Relaxed structures from a DFT study of interstitial O in amorphous In-Ga-Zn oxide (In:Ga:Zn = 1:4:1)

They can include metastable forms and reference structures, such as a clean host or a free molecule. Learned potentials proposed many of the starting structures, and made any amorphous part.

A periodic cell (Ga48In12O103Zn12, charge -1, net moment 1 μB), relaxed in HSE06:
175
Lattice="13.0809 0 0 0 13.0809 0 0 0 13.0809" pbc="T T T"
Ga 1.268 10.953 0.127
O 5.471 1.267 0.234
O 2.124 12.573 0.455
O 9.103 1.904 0.633
O 9.348 8.423 0.592
O 13.002 1.792 0.806
O 1.502 7.032 0.792
O 3.29 3.646 0.926
Ga 4.883 4.574 1.075
O 4.628 11.126 1.202
O 7.922 12.807 1.293
O 9.266 5.116 1.361
O 11.902 8.472 1.371
Zn 6.526 11.391 1.426
O 12.429 5.729 1.516
Ga 11.356 12.163 1.491
O 1.806 9.845 1.573
O 0.008 11.664 1.644
O 6.324 3.677 1.672
Ga 4.984 7.915 1.663
In 6.702 1.549 1.838
O 6.767 8.316 1.811
O 4.535 6.144 2.069
Ga 10.278 9.045 2.08
Ga 0.302 7.314 2.162
Ga 1.632 12.981 2.166
Ga 9.791 1.943 2.348
Ga 10.896 5.046 2.255
Ga 3.382 10.438 2.326
O 10.344 10.84 2.315
O 3.097 1.174 2.484
Ga 12.775 2.287 2.522
Ga 2.685 2.938 2.483
O 11.142 3.196 2.542
O 10.635 0.376 2.565
Zn 7.8 4.431 2.604
Zn 0.3 10.155 2.932
Zn 8.947 12.078 2.899
O 4.175 8.907 3.039
O 1.021 3.431 3.087
O 8.244 2.419 3.19
O 0.424 0.748 3.307
O 7.217 10.88 3.313
O 2.747 11.896 3.312
O 5.927 0.385 3.409
Ga 7.424 9.04 3.35
Ga 3.441 5.805 3.535
O 1.685 6.283 3.538
O 9.198 8.55 3.469
O 3.724 3.94 3.678
O 0.11 8.341 3.678
Ga 4.129 0.089 3.782
O 10.7 5.719 3.967
O 7.768 5.615 4.076
Zn 9.167 6.91 4.447
Zn 0.706 4.626 4.559
O 13.067 11.159 4.625
O 8.535 12.867 4.632
O 6.61 8.482 4.9
Ga 6.755 11.906 4.899
Ga 0.023 12.971 4.883
Zn 7.571 1.688 5
O 4.426 6.395 4.969
O 4.808 11.683 4.999
Ga 1.043 7.529 5.079
In 4.506 8.481 5.061
O 3.953 1.397 5.215
Ga 4.525 3.159 5.158
O 6.355 3.249 5.2
O 11.582 0.733 5.404
O 12.211 3.575 5.381
Ga 7.405 4.731 5.598
Ga 10.879 4.795 5.561
O 2.518 8.495 5.62
Ga 9.882 0.338 5.803
O 0.849 5.916 5.948
O 6.52 0.32 6.195
Ga 0.449 10.366 6.199
O 1.032 0.545 6.32
O 9.154 4.455 6.308
O 8.92 7.633 6.296
O 9.041 1.835 6.421
O 7.516 10.713 6.36
O 3.707 4.12 6.524
Ga 7.465 8.834 6.511
Ga 3.854 11.035 6.498
O 0.193 8.611 6.64
Ga 4.796 0.703 6.721
Ga 4.565 5.739 6.686
O 2.023 11.147 6.693
In 12.846 2.176 6.813
O 6.404 5.545 6.898
O 11.439 5.986 6.857
O 4.789 9.544 6.857
O 9.854 12.216 7.21
Ga 10.097 6.994 7.579
Zn 2.138 8.28 7.579
O 12.472 10.965 7.618
O 3.879 12.514 7.602
Ga 9.195 3.149 7.703
O 0.832 3.739 7.731
Ga 0.201 5.528 7.679
Ga 8.192 11.685 7.778
Ga 1.979 12.748 7.795
O 4.883 2.086 7.905
O 4.044 6.874 7.971
O 11.861 0.989 8.152
In 2.88 3.18 8.225
O 6.857 8.278 8.16
Ga 11.425 12.284 8.196
Zn 12.266 9.135 8.329
O 7.034 13.055 8.294
O 7.625 3.116 8.625
In 7.237 6.317 8.632
O 1.527 6.647 8.573
O 10.476 8.493 8.59
O 2.042 1.368 8.684
Ga 6.468 1.705 8.747
O 9.237 5.957 8.835
In 4.856 8.831 8.903
O 10.492 3.302 9.016
O 2.814 9.427 8.989
O 12.361 5.889 9.343
O 8.574 10.704 9.265
Ga 3.173 6.297 9.631
O 1.579 12.124 9.614
O 3.263 4.421 9.826
O 0.29 8.941 9.877
Ga 9.469 9.19 9.945
In 11.201 1.508 10.024
O 11.108 12.359 9.99
In 10.678 5.093 10.211
O 6.499 5.369 10.215
Ga 0.478 7.102 10.201
Ga 1.625 10.263 10.204
O 5.411 10.159 10.346
Ga 1.642 0.799 10.408
O 4.596 7.311 10.434
O 6.177 1.915 10.545
Zn 7.125 3.611 10.549
O 0.008 1.552 10.935
In 7.258 10.727 10.895
O 2.065 6.681 11.141
O 8.096 8.74 11.068
O 10.732 9.67 11.228
O 9.6 1.356 11.292
Ga 11.48 11.35 11.448
Ga 5.656 6.334 11.529
O 2.735 1.713 11.586
O 4.616 12.423 11.638
O 7.601 12.656 11.611
Ga 5.999 0.519 11.713
O 9.977 6.387 11.719
O 11.33 3.574 11.846
In 3.031 3.767 11.837
O 8.461 4.116 11.837
O 12.607 6.874 11.832
O 0.129 11.034 11.797
O 2.453 9.973 11.908
Ga 9.691 2.878 12.295
O 1 4.191 12.323
In 4.548 10.387 12.256
Ga 12.96 2.724 12.36
O 4.73 4.984 12.368
Zn 2.608 7.965 12.523
In 11.069 8.032 12.496
Ga 8.97 0.152 12.739
O 7.076 6.721 12.726
Ga 8.652 5.71 12.763
Zn 3.64 0.497 12.941
O 6.807 10.195 12.914
O 10.587 12.242 12.868
Ga 0.473 5.81 12.972
Ga 7.629 8.539 13.018
O 4.436 8.32 13.073

A periodic cell (Ga48In12O103Zn12, charge -2), relaxed in r2SCAN:
175
Lattice="13.0809 0 0 0 13.0809 0 0 0 13.0809" pbc="T T T"
Ga 1.285 10.898 0.124
O 5.466 1.292 0.265
O 2.145 12.52 0.408
O 9.358 8.549 0.585
O 9.019 1.949 0.667
O 1.532 7.026 0.767
O 0.139 1.763 0.854
O 3.248 3.672 0.919
Ga 4.86 4.565 1.08
O 4.62 11.082 1.213
O 7.996 12.798 1.343
O 9.243 5.173 1.355
O 11.935 8.566 1.373
Zn 6.501 11.447 1.427
O 12.414 5.801 1.497
Ga 11.406 12.237 1.51
Ga 4.997 7.907 1.645
O 1.797 9.792 1.583
O 0.039 11.67 1.649
O 6.33 3.704 1.674
O 6.774 8.346 1.792
In 6.723 1.571 1.851
O 4.542 6.141 2.072
Ga 10.304 9.125 2.081
Ga 1.61 12.992 2.101
Ga 10.89 5.101 2.244
Ga 0.359 7.328 2.167
Ga 3.367 10.418 2.346
O 3.096 1.176 2.389
Ga 9.767 1.999 2.369
Ga 2.564 2.922 2.439
O 10.411 10.937 2.391
O 11.014 0.681 2.46
Ga 12.64 2.131 2.546
O 11.116 3.27 2.475
Zn 7.785 4.49 2.603
Zn 0.293 10.15 2.936
Zn 8.891 11.972 2.919
O 4.158 8.869 3.03
O 0.902 3.384 3.078
O 8.234 2.45 3.236
O 5.889 0.258 3.26
Ga 7.423 9.032 3.348
O 7.211 10.873 3.318
O 2.707 11.893 3.282
O 0.523 0.728 3.371
Ga 3.412 5.796 3.513
O 1.659 6.294 3.501
O 9.223 8.6 3.469
O 3.641 3.924 3.642
Ga 4.103 0.073 3.721
O 0.085 8.339 3.691
O 10.698 5.748 3.976
O 7.777 5.668 4.077
Zn 0.656 4.575 4.534
Zn 9.189 6.955 4.462
O 13.071 11.12 4.643
O 8.631 12.906 4.551
O 4.424 6.363 4.946
O 6.628 8.472 4.908
O 4.766 11.627 4.928
Ga 6.713 11.944 4.87
Ga 0.095 12.932 4.913
Zn 7.582 1.71 5.051
Ga 4.5 3.148 5.096
O 6.334 3.285 5.134
Ga 1.015 7.505 5.085
In 4.511 8.46 5.06
O 3.971 1.377 5.161
O 11.631 0.692 5.415
O 12.154 3.543 5.38
Ga 7.387 4.752 5.583
Ga 10.845 4.785 5.561
O 2.505 8.464 5.614
Ga 9.909 0.332 5.792
O 0.832 5.864 5.916
O 6.565 0.325 6.058
Ga 0.425 10.336 6.231
O 9.122 4.469 6.322
O 8.938 7.666 6.304
O 1.075 0.532 6.352
O 9.092 1.856 6.404
O 7.49 10.764 6.359
Ga 3.837 11.036 6.45
O 3.702 4.087 6.497
Ga 7.484 8.894 6.517
Ga 4.889 0.697 6.665
Ga 4.553 5.708 6.668
O 0.174 8.571 6.657
O 2.006 11.109 6.738
In 12.832 2.148 6.812
O 4.774 9.545 6.844
O 6.391 5.538 6.906
O 11.434 5.965 6.862
O 9.788 12.254 7.229
O 3.902 12.525 7.536
Ga 10.084 6.965 7.592
Zn 2.136 8.261 7.569
O 12.414 10.929 7.632
Ga 9.181 3.143 7.724
O 0.851 3.701 7.723
Ga 0.195 5.482 7.671
Ga 8.076 11.797 7.814
Ga 2.014 12.739 7.817
O 4.937 2.044 7.902
O 4.034 6.868 7.937
O 11.872 0.952 8.171
In 2.937 3.116 8.213
O 6.856 8.303 8.151
Ga 11.36 12.258 8.209
Zn 12.246 9.104 8.357
O 1.516 6.621 8.547
In 7.209 6.342 8.648
O 2.062 1.338 8.735
O 7.625 3.014 8.656
O 10.487 8.419 8.651
Ga 6.485 1.548 8.831
O 9.21 5.909 8.829
O 7.009 12.888 8.789
In 4.854 8.845 8.885
O 10.504 3.297 9.029
O 2.798 9.388 8.993
O 8.605 10.668 9.204
O 12.365 5.832 9.354
Ga 3.182 6.278 9.598
O 1.602 12.091 9.64
O 3.292 4.405 9.798
O 0.283 8.912 9.891
Ga 9.441 9.184 9.949
In 11.214 1.503 10.042
O 11.085 12.357 10.016
In 10.651 5.087 10.244
Ga 0.476 7.065 10.19
Ga 1.621 10.232 10.211
O 6.51 5.393 10.255
O 5.391 10.182 10.325
O 4.594 7.312 10.401
Ga 1.662 0.763 10.457
Zn 7.12 3.618 10.524
O 6.089 1.991 10.595
In 7.237 10.865 10.781
O 0.017 1.511 10.979
O 2.078 6.645 11.118
O 8.038 8.781 11.052
O 10.718 9.683 11.221
O 9.633 1.365 11.351
Ga 11.477 11.348 11.466
O 2.737 1.709 11.63
Ga 5.643 6.385 11.559
Ga 5.986 0.565 11.727
O 9.972 6.448 11.721
O 4.616 12.444 11.665
O 7.592 12.71 11.692
In 3.04 3.776 11.82
O 8.527 4.159 11.766
O 12.613 6.876 11.828
O 0.126 10.989 11.806
O 11.365 3.565 11.933
O 2.468 9.927 11.91
Ga 9.7 2.9 12.338
O 0.997 4.194 12.299
In 4.575 10.391 12.253
Ga 13.004 2.69 12.409
O 4.73 5.004 12.375
Zn 2.641 7.93 12.485
In 11.097 8.07 12.509
Ga 8.639 5.745 12.744
O 7.08 6.766 12.738
Ga 8.983 0.166 12.773
O 6.801 10.275 12.874
O 10.609 12.258 12.902
Zn 3.651 0.517 13.003
Ga 0.468 5.802 12.971
O 4.487 8.257 13.023
Ga 7.636 8.617 12.97

A periodic cell (Ga48In12O103Zn12, charge -2), relaxed in HSE06:
175
Lattice="13.0809 0 0 0 13.0809 0 0 0 13.0809" pbc="T T T"
Ga 1.288 10.925 0.125
O 5.477 1.265 0.254
O 2.147 12.541 0.429
O 9.053 1.929 0.644
O 9.35 8.529 0.583
O 0.078 1.788 0.819
O 1.503 7.034 0.775
O 3.244 3.663 0.928
Ga 4.849 4.564 1.087
O 4.627 11.085 1.2
O 7.994 12.802 1.337
O 9.239 5.17 1.365
O 11.906 8.53 1.373
Zn 6.509 11.441 1.42
O 12.402 5.786 1.5
Ga 11.407 12.228 1.506
O 1.811 9.816 1.577
O 0.037 11.662 1.64
O 6.308 3.693 1.685
Ga 4.99 7.906 1.655
In 6.708 1.564 1.844
O 6.767 8.33 1.798
O 4.527 6.139 2.078
Ga 10.288 9.118 2.075
Ga 1.641 12.986 2.13
Ga 0.323 7.323 2.164
Ga 10.882 5.086 2.255
Ga 3.384 10.422 2.334
O 3.091 1.185 2.436
Ga 9.768 1.985 2.35
O 10.399 10.927 2.37
O 10.996 0.66 2.457
Ga 12.641 2.135 2.523
Ga 2.569 2.928 2.459
O 11.108 3.258 2.493
Zn 7.776 4.474 2.606
Zn 0.316 10.158 2.938
Zn 8.889 11.973 2.916
O 4.172 8.884 3.04
O 0.901 3.372 3.081
O 8.228 2.428 3.205
O 5.889 0.28 3.262
O 0.504 0.719 3.348
Ga 7.411 9.031 3.347
O 7.207 10.871 3.323
O 2.738 11.891 3.286
Ga 3.412 5.796 3.529
O 1.659 6.281 3.514
O 9.207 8.593 3.458
Ga 4.119 0.082 3.74
O 3.638 3.928 3.663
O 0.1 8.341 3.682
O 10.697 5.735 3.985
O 7.782 5.65 4.085
Zn 0.645 4.58 4.534
Zn 9.186 6.952 4.459
O 0.008 11.136 4.639
O 8.631 12.886 4.562
O 6.619 8.483 4.911
O 4.78 11.64 4.949
Ga 6.728 11.932 4.891
Ga 0.08 12.947 4.904
Zn 7.576 1.699 5.034
O 4.42 6.371 4.959
Ga 4.507 3.151 5.111
O 6.338 3.286 5.14
Ga 1.021 7.508 5.081
In 4.508 8.462 5.063
O 3.982 1.383 5.177
O 11.622 0.688 5.422
O 12.157 3.551 5.412
Ga 7.393 4.745 5.593
Ga 10.847 4.79 5.579
O 2.511 8.455 5.613
Ga 9.902 0.331 5.795
O 0.812 5.879 5.919
O 6.567 0.325 6.054
Ga 0.435 10.357 6.226
O 1.063 0.539 6.346
O 9.124 4.466 6.335
O 8.935 7.674 6.306
O 9.091 1.86 6.387
O 7.495 10.758 6.376
O 3.722 4.09 6.516
Ga 7.477 8.89 6.52
Ga 3.849 11.039 6.461
O 0.188 8.595 6.649
Ga 4.9 0.696 6.67
Ga 4.562 5.715 6.677
O 2.017 11.121 6.731
In 12.846 2.154 6.819
O 4.763 9.537 6.848
O 6.398 5.537 6.91
O 11.427 5.976 6.872
O 9.784 12.268 7.243
O 3.904 12.53 7.536
Ga 10.086 6.987 7.592
Zn 2.135 8.27 7.571
O 12.411 10.95 7.61
Ga 9.178 3.128 7.719
O 0.861 3.709 7.719
Ga 0.205 5.489 7.674
Ga 8.082 11.793 7.829
Ga 2.022 12.749 7.805
O 4.937 2.037 7.909
O 4.036 6.858 7.953
O 6.841 8.287 8.145
O 11.861 0.973 8.164
In 2.943 3.13 8.222
Ga 11.366 12.275 8.201
Zn 12.253 9.127 8.341
In 7.22 6.339 8.639
O 1.518 6.628 8.553
O 10.492 8.444 8.642
O 2.065 1.353 8.713
O 7.63 2.996 8.653
Ga 6.483 1.541 8.832
O 9.216 5.945 8.84
O 7.002 12.887 8.771
In 4.85 8.833 8.894
O 10.485 3.3 9.034
O 2.808 9.396 8.996
O 8.603 10.673 9.223
O 12.372 5.844 9.353
Ga 3.173 6.281 9.611
O 1.607 12.11 9.627
O 3.27 4.407 9.815
O 0.295 8.929 9.874
In 11.213 1.506 10.033
Ga 9.464 9.202 9.953
O 11.116 12.359 10.009
In 10.665 5.096 10.222
O 6.512 5.379 10.228
Ga 0.475 7.086 10.189
Ga 1.631 10.248 10.209
O 5.407 10.146 10.34
Ga 1.651 0.785 10.429
O 4.597 7.296 10.412
Zn 7.123 3.605 10.514
O 6.104 1.969 10.596
In 7.242 10.835 10.8
O 0.017 1.548 10.949
O 2.067 6.672 11.119
O 8.071 8.783 11.059
O 10.739 9.678 11.231
O 9.639 1.353 11.33
Ga 5.65 6.345 11.54
Ga 11.492 11.349 11.462
O 2.737 1.713 11.604
Ga 6.006 0.543 11.721
O 9.978 6.41 11.73
O 4.638 12.424 11.651
O 7.606 12.682 11.691
In 3.028 3.769 11.831
O 8.482 4.132 11.807
O 12.605 6.891 11.826
O 0.141 11.014 11.8
O 11.344 3.574 11.895
O 2.47 9.951 11.907
Ga 9.692 2.888 12.309
O 0.993 4.207 12.302
In 4.577 10.38 12.253
Ga 12.982 2.716 12.383
O 4.721 4.992 12.379
Zn 2.623 7.948 12.503
In 11.074 8.053 12.509
O 7.081 6.755 12.715
Ga 8.993 0.157 12.767
Ga 8.638 5.725 12.751
O 6.801 10.251 12.877
O 10.615 12.25 12.895
Zn 3.655 0.499 12.954
Ga 0.456 5.815 12.967
Ga 7.634 8.6 12.966
O 4.456 8.283 13.053

A periodic cell (Ga48In12O102Zn12), relaxed in r2SCAN:
174
Lattice="13.0809 0 0 0 13.0809 0 0 0 13.0809" pbc="T T T"
O 5.473 1.395 0.024
O 4.393 8.392 0.11
Ga 1.225 10.996 0.224
O 9.1 1.895 0.568
O 9.328 8.398 0.606
O 2.131 12.592 0.592
O 12.896 1.768 0.759
O 1.519 7.092 0.842
O 3.341 3.7 1.07
Ga 4.918 4.66 1.124
O 4.665 11.241 1.193
O 7.905 12.82 1.214
O 9.341 5.079 1.285
O 11.877 8.426 1.409
Zn 6.559 11.413 1.368
O 6.454 3.808 1.503
O 12.513 5.702 1.524
Ga 11.3 12.111 1.467
In 6.785 1.696 1.581
O 12.967 11.472 1.57
O 1.886 9.917 1.674
Ga 4.954 7.922 1.76
O 6.766 8.242 1.81
Ga 10.258 9.039 2.095
Ga 10.959 5.022 2.199
O 4.562 6.156 2.199
Ga 0.283 7.32 2.192
Ga 9.883 1.971 2.262
O 10.241 10.834 2.305
Ga 1.907 13.038 2.339
Ga 3.485 10.498 2.365
O 3.281 1.231 2.49
Ga 12.888 2.282 2.48
O 11.237 3.188 2.523
O 10.577 0.337 2.551
Zn 7.878 4.484 2.562
Ga 2.853 2.985 2.679
Zn 8.91 12.163 2.837
Zn 0.318 10.147 2.963
O 8.351 2.522 3.072
O 1.111 3.382 3.145
O 4.281 9.009 3.143
O 0.465 0.669 3.258
O 6.076 0.791 3.308
Ga 7.422 8.956 3.341
O 7.257 10.819 3.26
O 9.202 8.532 3.502
O 3.049 11.957 3.455
O 1.76 6.271 3.611
Ga 3.524 5.744 3.706
O 0.15 8.335 3.723
Ga 4.396 0.231 3.817
O 10.739 5.729 3.894
O 3.798 3.906 3.977
O 7.754 5.65 4.035
Zn 9.213 6.864 4.408
Zn 7.467 1.655 4.624
Zn 0.785 4.636 4.572
O 0.023 11.161 4.644
O 8.443 12.862 4.683
Ga 0.004 12.982 4.88
O 6.605 8.566 4.955
Ga 7.072 11.564 4.962
O 4.412 6.526 5.104
Ga 1.121 7.513 5.098
O 6.411 3.206 5.153
In 4.49 8.639 5.206
O 3.937 1.245 5.306
O 12.243 3.593 5.299
O 5.39 12.157 5.275
O 11.528 0.739 5.379
Ga 7.426 4.686 5.527
Ga 10.905 4.8 5.479
Ga 4.636 2.93 5.603
Ga 9.817 0.4 5.835
O 2.502 8.573 5.753
O 0.949 5.905 6.009
O 9.195 4.477 6.234
Ga 0.382 10.328 6.238
O 1.013 0.674 6.26
O 8.98 7.518 6.263
O 8.89 1.863 6.351
O 7.759 10.57 6.402
Ga 7.581 8.704 6.533
Ga 4.961 0.221 6.7
O 3.713 4.131 6.722
O 0.182 8.555 6.708
In 12.717 2.213 6.78
Ga 4.579 5.753 6.75
O 11.476 5.984 6.786
O 1.855 11.225 6.845
O 6.419 5.482 6.855
O 4.835 9.656 7.029
O 9.772 12.369 7.306
O 5.188 1.944 7.364
O 12.242 10.847 7.546
Ga 9.232 3.174 7.624
Ga 10.131 6.924 7.583
Ga 3.454 10.695 7.598
Ga 0.126 5.597 7.671
Zn 2.05 8.202 7.674
Ga 1.911 12.936 7.733
O 0.617 3.784 7.817
Ga 8.148 11.7 7.842
O 3.793 12.486 7.832
O 6.82 12.975 7.837
O 4.092 6.865 8.092
O 11.997 0.895 8.165
O 6.984 8.138 8.185
Ga 11.384 12.244 8.207
In 2.605 3.367 8.302
Zn 12.201 9.08 8.37
Ga 6.602 1.645 8.476
O 7.688 3.133 8.59
In 7.296 6.116 8.605
O 10.413 8.439 8.595
O 2.075 1.458 8.728
O 1.556 6.597 8.657
O 9.289 5.811 8.787
O 10.599 3.264 8.884
In 5.046 8.659 8.971
O 2.84 9.568 8.961
O 12.285 6.052 9.299
O 8.568 10.694 9.297
O 1.524 12.19 9.612
Ga 3.185 6.281 9.758
O 3.237 4.418 9.946
O 0.337 8.962 9.85
In 11.231 1.489 9.986
Ga 9.434 9.138 9.963
O 11.092 12.338 10.003
In 10.715 5.048 10.195
O 6.404 5.264 10.177
Ga 0.467 7.127 10.247
O 6.119 1.823 10.263
O 5.383 10.16 10.314
Ga 1.491 10.392 10.326
Ga 1.654 0.816 10.437
Zn 7.065 3.493 10.496
O 4.583 7.331 10.572
O 0.022 1.594 10.918
In 7.242 10.703 10.916
O 8.053 8.697 11.078
O 9.571 1.35 11.205
O 2.045 6.731 11.22
O 10.746 9.621 11.213
Ga 11.469 11.316 11.444
Ga 5.924 0.522 11.533
Ga 5.69 6.265 11.534
O 7.55 12.667 11.536
O 4.552 12.408 11.615
O 2.73 1.677 11.665
O 8.424 4.088 11.743
O 9.947 6.381 11.659
O 11.316 3.579 11.781
O 0.156 11.064 11.778
O 12.6 6.84 11.857
In 3.066 3.706 11.968
O 2.428 10.008 11.951
Ga 9.672 2.869 12.219
In 4.532 10.387 12.269
Ga 12.953 2.747 12.35
O 1.024 4.191 12.352
O 4.684 5.021 12.416
In 11.043 7.983 12.52
Ga 8.95 0.138 12.647
Zn 2.6 8.026 12.589
Ga 8.653 5.66 12.716
O 7.08 6.669 12.725
O 10.547 12.216 12.83
O 6.791 10.161 12.922
Zn 3.669 0.467 12.996
Ga 0.556 5.836 12.988
Ga 7.606 8.493 13.038
